Relaxed crystal structures

Mn4Al3 (C2/m), relaxed in r2SCAN:
{"group": "C2/m", "cell": {"a": 18.982, "b": 3.792, "c": 2.825, "beta": 96.34}, "sites": [["Mn", "4i", 0.1417, 0, 0.185], ["Mn", "4i", 0.4297, 0, 0.4203], ["Al", "2a", 0, 0, 0], ["Al", "4i", 0.2884, 0, 0.2675]]}
